Relaxed structures from a DFT study of interstitial Fe at the Lomer edge dislocation in Si (Fd-3m)

They can include metastable forms and reference structures, such as a clean host or a free molecule. Learned potentials proposed many of the starting structures, and made any amorphous part.

The defect in the dipole's cell (FeSi560, charge +1, net moment 3 μB), relaxed in r2SCAN:
561
Lattice="19.118 -19.3038 -1.9265 19.1181 19.3038 1.9234 0 0 15.3992" pbc="T T T"
Si 19.195 -17.249 -0.001
Si 21.213 -15.866 -0.002
Si 17.386 -15.841 -0.002
Si 15.893 -11.678 -0.001
Si 19.627 -11.74 -0.002
Si 23.468 -11.734 -0.002
Si 12.126 -11.552 -0.001
Si 25.448 -10.371 -0.002
Si 10.195 -10.288 0
Si 14.051 -10.29 -0.001
Si 17.783 -10.318 -0.001
Si 21.55 -10.347 -0.002
Si 8.272 -6.469 -0.001
Si 12.114 -6.469 -0.002
Si 15.824 -6.309 -0.001
Si 19.527 -6.196 -0.004
Si 23.395 -6.169 -0.002
Si 27.352 -6.039 -0.002
Si 31.277 -6.039 -0.002
Si 10.193 -5.236 -0.001
Si 6.489 -5.02 -0.001
Si 13.897 -5.021 -0.002
Si 17.577 -4.815 -0.002
Si 21.392 -4.811 -0.006
Si 25.289 -4.744 -0.003
Si 33.336 -4.74 -0.002
Si 29.315 -4.579 -0.004
Si 9.002 -1.243 -0.001
Si 11.384 -1.243 0
Si 5.409 -0.764 0
Si 14.975 -0.764 -0.001
Si 1.538 -0.709 0
Si 18.847 -0.709 -0.001
Si 22.721 -0.661 -0.003
Si 35.902 -0.667 -0.003
Si 26.661 -0.56 0.001
Si 31.961 -0.545 -0.002
Si 25.681 3.801 1.838
Si 18.846 -18.592 1.924
Si 17.578 -14.486 1.923
Si 21.393 -14.496 1.923
Si 19.53 -13.107 1.923
Si 23.394 -13.136 1.923
Si 15.827 -12.99 1.924
Si 10.194 -9.006 1.923
Si 14.049 -9.007 1.924
Si 17.782 -8.983 1.923
Si 21.55 -8.956 1.923
Si 25.449 -8.936 1.923
Si 29.313 -8.929 1.923
Si 8.262 -7.742 1.924
Si 12.127 -7.743 1.923
Si 15.894 -7.621 1.924
Si 19.627 -7.562 1.923
Si 23.469 -7.572 1.923
Si 27.376 -7.486 1.923
Si 10.193 -3.991 1.924
Si 6.582 -3.719 1.924
Si 13.803 -3.721 1.924
Si 17.385 -3.46 1.923
Si 21.207 -3.444 1.919
Si 25.167 -3.35 1.924
Si 33.465 -3.343 1.924
Si 29.323 -3.12 1.921
Si 8.504 -2.476 1.924
Si 11.881 -2.476 1.925
Si 4.985 -2.097 1.925
Si 15.399 -2.096 1.923
Si 19.195 -2.053 1.922
Si 23.056 -2.038 1.904
Si 35.568 -2.02 1.922
Si 27.071 -1.91 1.918
Si 31.568 -1.896 1.921
Si 7.938 1.896 1.924
Si 12.449 1.896 1.924
Si 3.936 2.022 1.925
Si 16.453 2.023 1.923
Si 20.316 2.062 1.918
Si 24.111 2.117 1.934
Si 34.515 2.102 1.921
Si 27.615 2.494 1.9
Si 30.999 2.495 1.903
Si 10.193 3.111 1.924
Si 6.042 3.343 1.924
Si 14.344 3.343 1.924
Si 18.293 3.442 1.923
Si 22.123 3.478 1.933
Si 32.925 3.733 1.918
Si 29.305 4.007 1.926
Si 8.257 7.482 1.925
Si 12.13 7.482 1.925
Si 16.036 7.57 1.925
Si 19.876 7.568 1.924
Si 23.616 7.623 1.927
Si 27.378 7.755 1.926
Si 10.193 8.925 1.925
Si 14.056 8.934 1.925
Si 17.952 8.96 1.924
Si 21.723 8.985 1.925
Si 25.454 9.016 1.925
Si 23.68 12.997 1.923
Si 16.111 13.137 1.925
Si 19.975 13.111 1.924
Si 18.111 14.499 1.924
Si 21.926 14.49 1.924
Si 19.196 -17.249 3.849
Si 21.214 -15.866 3.848
Si 17.388 -15.841 3.848
Si 15.894 -11.678 3.849
Si 19.627 -11.74 3.848
Si 23.468 -11.734 3.848
Si 25.448 -10.371 3.848
Si 10.195 -10.286 3.847
Si 14.051 -10.29 3.849
Si 17.783 -10.318 3.848
Si 21.55 -10.347 3.848
Si 8.272 -6.469 3.85
Si 12.114 -6.469 3.849
Si 15.824 -6.309 3.849
Si 19.528 -6.195 3.848
Si 23.395 -6.17 3.848
Si 27.353 -6.039 3.848
Si 31.277 -6.038 3.849
Si 10.193 -5.236 3.849
Si 6.489 -5.02 3.849
Si 13.897 -5.021 3.849
Si 17.577 -4.815 3.848
Si 21.394 -4.809 3.847
Si 25.289 -4.747 3.848
Si 33.337 -4.741 3.848
Si 29.315 -4.577 3.849
Si 9.001 -1.243 3.849
Si 11.383 -1.243 3.849
Si 5.409 -0.764 3.85
Si 14.972 -0.764 3.848
Si 1.538 -0.709 3.85
Si 18.837 -0.712 3.848
Si 22.653 -0.712 3.833
Si 35.901 -0.666 3.847
Si 31.959 -0.547 3.847
Si 7.544 0.546 3.849
Si 12.839 0.546 3.849
Si 3.601 0.669 3.85
Si 16.778 0.67 3.849
Si 20.636 0.722 3.846
Si 34.094 0.77 3.847
Si 30.54 1.277 3.838
Fe 25.981 2.377 3.781
Si 10.193 4.572 3.849
Si 6.168 4.74 3.849
Si 14.217 4.74 3.85
Si 18.108 4.809 3.849
Si 25.609 5.035 3.821
Si 33.017 5.026 3.849
Si 29.317 5.248 3.849
Si 8.23 6.035 3.849
Si 12.154 6.035 3.849
Si 16.107 6.169 3.85
Si 27.398 6.477 3.85
Si 31.239 6.48 3.849
Si 17.954 10.349 3.85
Si 21.723 10.324 3.847
Si 25.455 10.3 3.849
Si 14.058 10.369 3.85
Si 16.036 11.735 3.85
Si 19.877 11.744 3.848
Si 23.611 11.686 3.848
Si 12.131 11.819 3.85
Si 22.117 15.845 3.849
Si 18.291 15.869 3.849
Si 20.307 17.252 3.849
Si 12.126 -11.551 3.851
Si 26.68 -0.586 3.855
Si 24.48 0.663 3.88
Si 28.154 1.21 3.88
Si 21.912 4.826 3.855
Si 19.964 6.205 3.851
Si 23.668 6.307 3.855
Si 18.849 -18.592 5.774
Si 17.579 -14.486 5.774
Si 21.394 -14.496 5.773
Si 19.531 -13.107 5.773
Si 23.395 -13.136 5.773
Si 15.829 -12.989 5.775
Si 10.193 -9.008 5.773
Si 14.049 -9.007 5.774
Si 17.782 -8.983 5.774
Si 21.55 -8.956 5.773
Si 25.449 -8.936 5.773
Si 29.313 -8.929 5.773
Si 8.261 -7.744 5.774
Si 12.126 -7.744 5.773
Si 15.893 -7.621 5.774
Si 19.627 -7.562 5.773
Si 23.469 -7.571 5.773
Si 27.376 -7.486 5.774
Si 10.193 -3.99 5.774
Si 6.582 -3.719 5.774
Si 13.804 -3.72 5.773
Si 17.385 -3.459 5.773
Si 21.21 -3.439 5.772
Si 25.166 -3.349 5.772
Si 33.465 -3.342 5.772
Si 29.324 -3.12 5.779
Si 8.504 -2.475 5.774
Si 11.882 -2.476 5.774
Si 4.985 -2.096 5.775
Si 15.4 -2.096 5.773
Si 19.195 -2.052 5.774
Si 23.058 -2.028 5.779
Si 35.568 -2.019 5.772
Si 27.073 -1.914 5.788
Si 31.568 -1.895 5.775
Si 7.937 1.896 5.774
Si 12.447 1.895 5.774
Si 3.936 2.022 5.775
Si 16.449 2.022 5.775
Si 20.309 2.057 5.779
Si 24.071 2.087 5.79
Si 34.518 2.1 5.773
Si 27.649 2.462 5.818
Si 30.999 2.49 5.782
Si 10.192 3.111 5.774
Si 6.042 3.343 5.774
Si 14.342 3.343 5.775
Si 18.289 3.44 5.775
Si 22.108 3.479 5.779
Si 25.695 3.716 5.796
Si 32.926 3.729 5.776
Si 29.309 4.006 5.771
Si 8.257 7.482 5.774
Si 12.13 7.482 5.775
Si 16.036 7.57 5.775
Si 19.875 7.569 5.777
Si 23.612 7.63 5.773
Si 27.379 7.756 5.771
Si 10.193 8.925 5.775
Si 14.056 8.934 5.775
Si 17.951 8.96 5.775
Si 21.72 8.989 5.772
Si 25.455 9.016 5.773
Si 23.68 12.997 5.773
Si 16.111 13.137 5.775
Si 19.976 13.11 5.774
Si 18.111 14.498 5.774
Si 21.926 14.49 5.774
Si 19.199 -17.249 7.698
Si 21.215 -15.866 7.698
Si 17.391 -15.842 7.698
Si 15.894 -11.678 7.7
Si 19.627 -11.74 7.698
Si 23.468 -11.734 7.698
Si 12.126 -11.554 7.7
Si 25.448 -10.37 7.698
Si 10.195 -10.288 7.698
Si 14.05 -10.291 7.699
Si 17.784 -10.317 7.699
Si 21.55 -10.346 7.698
Si 8.272 -6.468 7.699
Si 12.114 -6.469 7.697
Si 15.824 -6.309 7.699
Si 19.528 -6.194 7.697
Si 23.395 -6.169 7.698
Si 27.351 -6.039 7.699
Si 31.277 -6.039 7.7
Si 10.193 -5.235 7.699
Si 6.489 -5.02 7.699
Si 13.898 -5.02 7.698
Si 17.577 -4.814 7.698
Si 21.395 -4.808 7.699
Si 25.289 -4.744 7.7
Si 33.336 -4.739 7.698
Si 29.315 -4.58 7.703
Si 9.002 -1.243 7.699
Si 11.384 -1.244 7.699
Si 5.41 -0.764 7.7
Si 14.974 -0.764 7.698
Si 1.54 -0.709 7.7
Si 18.846 -0.71 7.699
Si 22.719 -0.668 7.698
Si 35.905 -0.668 7.697
Si 26.661 -0.565 7.707
Si 31.967 -0.547 7.698
Si 7.544 0.546 7.699
Si 12.84 0.546 7.699
Si 3.603 0.669 7.7
Si 16.782 0.669 7.699
Si 20.656 0.71 7.7
Si 24.537 0.754 7.71
Si 34.099 0.767 7.698
Si 28.127 1.211 7.728
Si 30.508 1.24 7.7
Si 10.193 4.572 7.699
Si 6.168 4.74 7.699
Si 14.217 4.74 7.7
Si 18.109 4.809 7.7
Si 21.921 4.823 7.707
Si 25.611 5.046 7.704
Si 33.02 5.029 7.701
Si 29.315 5.243 7.702
Si 8.231 6.035 7.699
Si 12.154 6.035 7.699
Si 16.107 6.169 7.7
Si 19.969 6.202 7.702
Si 23.671 6.318 7.697
Si 27.401 6.485 7.696
Si 31.236 6.476 7.698
Si 17.954 10.35 7.7
Si 21.723 10.324 7.697
Si 25.455 10.299 7.699
Si 14.058 10.369 7.7
Si 16.036 11.735 7.7
Si 19.877 11.744 7.698
Si 23.611 11.685 7.698
Si 12.131 11.819 7.7
Si 22.117 15.846 7.698
Si 18.291 15.869 7.698
Si 20.307 17.252 7.698
Si 18.849 -18.592 9.623
Si 17.579 -14.486 9.623
Si 21.394 -14.496 9.623
Si 19.531 -13.107 9.623
Si 23.395 -13.136 9.623
Si 15.827 -12.992 9.623
Si 10.195 -9.005 9.62
Si 14.049 -9.007 9.623
Si 17.783 -8.981 9.623
Si 21.55 -8.956 9.623
Si 25.448 -8.936 9.623
Si 29.312 -8.928 9.623
Si 8.262 -7.742 9.624
Si 12.127 -7.742 9.623
Si 15.894 -7.621 9.624
Si 19.628 -7.559 9.623
Si 23.469 -7.571 9.623
Si 27.375 -7.486 9.624
Si 10.193 -3.991 9.624
Si 6.582 -3.72 9.624
Si 13.804 -3.72 9.624
Si 17.386 -3.459 9.623
Si 21.213 -3.436 9.623
Si 25.16 -3.348 9.625
Si 33.464 -3.343 9.623
Si 29.317 -3.115 9.625
Si 8.504 -2.476 9.624
Si 11.882 -2.476 9.624
Si 4.985 -2.097 9.625
Si 15.4 -2.097 9.623
Si 19.196 -2.053 9.624
Si 23.056 -2.024 9.622
Si 35.569 -2.02 9.623
Si 27.058 -1.907 9.633
Si 31.569 -1.896 9.624
Si 7.938 1.895 9.624
Si 12.447 1.895 9.624
Si 3.937 2.022 9.624
Si 16.448 2.022 9.624
Si 20.304 2.054 9.624
Si 24.102 2.096 9.628
Si 34.523 2.1 9.622
Si 27.626 2.474 9.631
Si 31.004 2.479 9.622
Si 10.192 3.111 9.624
Si 6.043 3.343 9.624
Si 14.342 3.343 9.624
Si 18.288 3.438 9.624
Si 22.114 3.459 9.626
Si 25.702 3.714 9.61
Si 32.926 3.723 9.622
Si 29.313 3.99 9.622
Si 8.257 7.482 9.624
Si 12.13 7.482 9.624
Si 16.036 7.571 9.625
Si 19.876 7.567 9.627
Si 23.612 7.628 9.624
Si 27.38 7.754 9.625
Si 10.193 8.925 9.625
Si 14.056 8.934 9.625
Si 17.952 8.959 9.625
Si 21.721 8.988 9.622
Si 25.455 9.015 9.624
Si 23.68 12.998 9.622
Si 16.11 13.138 9.624
Si 19.975 13.111 9.623
Si 18.11 14.499 9.623
Si 21.926 14.49 9.623
Si 19.198 -17.249 11.548
Si 21.215 -15.866 11.548
Si 17.39 -15.842 11.548
Si 15.895 -11.677 11.546
Si 19.627 -11.74 11.548
Si 23.468 -11.734 11.547
Si 12.125 -11.554 11.547
Si 25.448 -10.371 11.548
Si 10.198 -10.284 11.545
Si 14.05 -10.292 11.548
Si 17.784 -10.317 11.547
Si 21.551 -10.346 11.547
Si 8.272 -6.469 11.549
Si 12.114 -6.47 11.549
Si 15.825 -6.308 11.548
Si 19.529 -6.192 11.548
Si 23.394 -6.169 11.548
Si 27.351 -6.038 11.548
Si 31.276 -6.037 11.549
Si 10.193 -5.236 11.549
Si 6.489 -5.02 11.549
Si 13.897 -5.021 11.549
Si 17.577 -4.814 11.548
Si 21.395 -4.805 11.549
Si 25.287 -4.745 11.549
Si 33.336 -4.74 11.548
Si 29.313 -4.576 11.549
Si 9.002 -1.243 11.549
Si 11.384 -1.244 11.549
Si 5.41 -0.764 11.55
Si 14.974 -0.764 11.548
Si 1.54 -0.709 11.55
Si 18.846 -0.71 11.548
Si 22.719 -0.668 11.545
Si 35.905 -0.667 11.547
Si 31.965 -0.546 11.548
Si 7.544 0.546 11.549
Si 12.84 0.546 11.549
Si 3.603 0.669 11.55
Si 16.782 0.669 11.548
Si 20.655 0.71 11.548
Si 34.098 0.767 11.547
Si 30.508 1.243 11.546
Si 10.193 4.572 11.549
Si 6.169 4.74 11.549
Si 14.217 4.74 11.549
Si 18.109 4.808 11.549
Si 25.606 5.029 11.524
Si 33.017 5.024 11.547
Si 29.313 5.239 11.545
Si 8.231 6.035 11.549
Si 12.154 6.035 11.549
Si 16.108 6.168 11.549
Si 19.973 6.197 11.55
Si 23.676 6.311 11.545
Si 27.393 6.473 11.545
Si 31.234 6.473 11.547
Si 21.722 10.325 11.545
Si 25.455 10.301 11.547
Si 14.058 10.369 11.55
Si 17.954 10.35 11.55
Si 16.035 11.736 11.55
Si 19.876 11.745 11.548
Si 23.611 11.686 11.547
Si 22.117 15.845 11.548
Si 18.292 15.868 11.549
Si 20.308 17.252 11.548
Si 26.664 -0.548 11.551
Si 24.529 0.761 11.555
Si 28.127 1.237 11.553
Si 21.925 4.817 11.55
Si 12.131 11.818 11.551
Si 25.703 3.707 13.434
Si 18.847 -18.592 13.473
Si 17.579 -14.485 13.472
Si 21.394 -14.496 13.473
Si 19.531 -13.107 13.472
Si 23.395 -13.136 13.472
Si 15.83 -12.988 13.471
Si 10.193 -9.008 13.473
Si 14.049 -9.007 13.473
Si 17.781 -8.983 13.472
Si 21.55 -8.956 13.473
Si 25.448 -8.936 13.472
Si 29.313 -8.929 13.473
Si 8.261 -7.744 13.474
Si 12.125 -7.745 13.473
Si 15.893 -7.621 13.473
Si 19.626 -7.563 13.471
Si 23.469 -7.571 13.473
Si 27.376 -7.486 13.472
Si 10.193 -3.99 13.474
Si 6.582 -3.719 13.474
Si 13.804 -3.72 13.473
Si 17.387 -3.458 13.473
Si 21.215 -3.433 13.474
Si 25.162 -3.345 13.473
Si 33.463 -3.342 13.473
Si 29.316 -3.114 13.473
Si 8.504 -2.475 13.473
Si 11.882 -2.476 13.474
Si 4.985 -2.097 13.475
Si 15.4 -2.096 13.473
Si 19.197 -2.052 13.473
Si 23.058 -2.018 13.471
Si 35.568 -2.02 13.472
Si 27.059 -1.903 13.472
Si 31.568 -1.895 13.472
Si 7.938 1.896 13.474
Si 12.447 1.895 13.474
Si 3.937 2.022 13.474
Si 16.448 2.022 13.473
Si 20.305 2.055 13.472
Si 24.098 2.095 13.482
Si 34.522 2.1 13.471
Si 27.628 2.475 13.474
Si 31.002 2.478 13.47
Si 10.192 3.111 13.474
Si 6.043 3.343 13.474
Si 14.342 3.343 13.474
Si 18.288 3.438 13.473
Si 22.114 3.46 13.476
Si 32.925 3.722 13.472
Si 29.313 3.992 13.47
Si 8.257 7.482 13.474
Si 12.13 7.482 13.474
Si 16.036 7.57 13.474
Si 19.877 7.566 13.473
Si 23.609 7.633 13.464
Si 27.382 7.76 13.462
Si 10.193 8.925 13.474
Si 14.056 8.934 13.474
Si 17.952 8.959 13.474
Si 21.718 8.991 13.47
Si 25.455 9.016 13.472
Si 23.68 12.997 13.473
Si 16.11 13.138 13.475
Si 19.976 13.11 13.474
Si 18.111 14.498 13.474
Si 21.926 14.49 13.474
Si 25.612 5.07 15.308
Si 7.544 0.546 15.399
Si 12.841 0.546 15.398
Si 3.602 0.669 15.399
Si 16.783 0.669 15.398
Si 20.656 0.713 15.396
Si 24.541 0.764 15.414
Si 34.095 0.768 15.396
Si 28.116 1.227 15.397
Si 30.5 1.243 15.393
Si 10.193 4.572 15.399
Si 6.168 4.74 15.399
Si 14.218 4.74 15.399
Si 18.11 4.81 15.397
Si 21.924 4.82 15.398
Si 33.021 5.031 15.392
Si 29.315 5.242 15.391
Si 8.231 6.035 15.399
Si 12.155 6.035 15.399
Si 16.108 6.169 15.399
Si 19.972 6.2 15.399
Si 23.666 6.324 15.392
Si 27.408 6.494 15.392
Si 31.236 6.476 15.397
Si 17.954 10.349 15.399
Si 21.724 10.322 15.398
Si 25.455 10.298 15.398
Si 14.058 10.368 15.399
Si 16.036 11.735 15.399
Si 19.878 11.742 15.399
Si 23.611 11.685 15.398
Si 12.131 11.818 15.399
Si 22.117 15.846 15.398
Si 18.291 15.869 15.399
Si 20.307 17.252 15.398
